Relaxed point defects in La2Ir2Si (C2/c)

Each is one defect in a periodic cell, named by the atoms that it adds and removes. Nearby atoms may have rearranged, and its site needn't be the most stable one. Unless it was free, the lattice is the bulk crystal's, which may come from another functional.

One interstitial O atom (Ir32La32OSi16), relaxed in LDA with the lattice free:
81
Lattice="0.0135 -11.414 0.0006 7.9455 17.1113 7.46 -27.4144 -34.2093 -7.5357" pbc="T T T"
La -26.23 -39.179 -6.448
La -26.232 -33.448 -6.434
Si -23.005 -33.624 -5.679
Si -23.036 -27.945 -5.654
La -24.627 -36.313 -4.932
La -19.753 -33.43 -4.887
La -19.825 -27.711 -4.879
Ir -14.923 -27.783 -3.852
Ir -22.191 -35.002 -3.785
Ir -22.247 -29.32 -3.754
Ir -19.801 -24.896 -3.835
Ir -14.959 -22.057 -3.818
Ir -17.353 -20.647 -3.797
Ir -19.994 -30.73 -3.696
Ir -17.345 -26.417 -3.736
La -17.399 -29.329 -2.757
La -17.389 -23.591 -2.655
La -12.504 -20.785 -2.681
La -12.519 -15.054 -2.694
Si -19.026 -26.293 -1.944
Si -14.151 -23.42 -1.898
Si -18.969 -20.646 -1.904
Si -9.288 -20.614 -1.9
Si -14.164 -17.717 -1.934
Si -9.337 -14.926 -1.943
La -15.793 -26.485 -1.166
La -15.791 -20.751 -1.163
La -10.931 -17.921 -1.191
La -6.007 -15.111 -1.158
La -10.927 -12.179 -1.055
La -6.083 -9.374 -1.109
Ir -15.816 -23.631 -0.099
Ir -10.99 -20.667 -0.112
Ir -15.831 -17.876 -0.139
Ir -10.951 -15.037 -0.101
Ir -8.332 -13.657 -0.11
Ir -6.08 -12.23 -0.086
Ir -1.236 -9.342 -0.056
Ir -1.217 -3.65 -0.057
Ir -18.224 -24.951 -0.027
Ir -13.421 -22.027 0.011
Ir -18.239 -19.21 -0.039
Ir -13.374 -16.343 -0.022
Ir -3.625 -10.672 0.005
Ir -8.509 -7.841 0.008
Ir -6.106 -6.51 -0.05
Ir -3.633 -5.001 0.02
La -13.397 -19.16 1.015
La -8.498 -16.4 1.036
La -13.407 -13.503 1.037
La -3.659 -2.1 1.05
La -8.565 -10.672 1.06
La -3.691 -7.817 1.086
O -10.413 -12.092 1.581
Si -10.069 -13.766 1.708
Si -5.298 -10.839 1.81
Si -10.182 -7.953 1.818
Si -5.309 -5.133 1.841
Si -0.447 -2.266 1.835
Si -0.444 -7.978 1.853
La -6.863 -13.55 2.583
La -6.966 -7.806 2.624
La -2.085 -4.949 2.598
La -2.09 0.741 2.601
La 2.777 3.589 2.642
Ir -2.139 -7.815 3.649
Ir -2.127 -2.131 3.642
Ir 0.343 -3.631 3.744
Ir -4.547 -0.795 3.721
Ir 2.735 0.696 3.677
Ir 2.721 6.457 3.681
Ir -4.548 -6.483 3.761
Ir 0.304 2.052 3.752
La 0.301 -0.833 4.792
La 5.157 1.989 4.847
La 0.258 4.905 4.76
La 5.132 7.762 4.828
Si 3.532 -0.695 5.578
Si 3.511 5.079 5.574
La 6.789 4.905 6.375
La 6.755 10.58 6.375
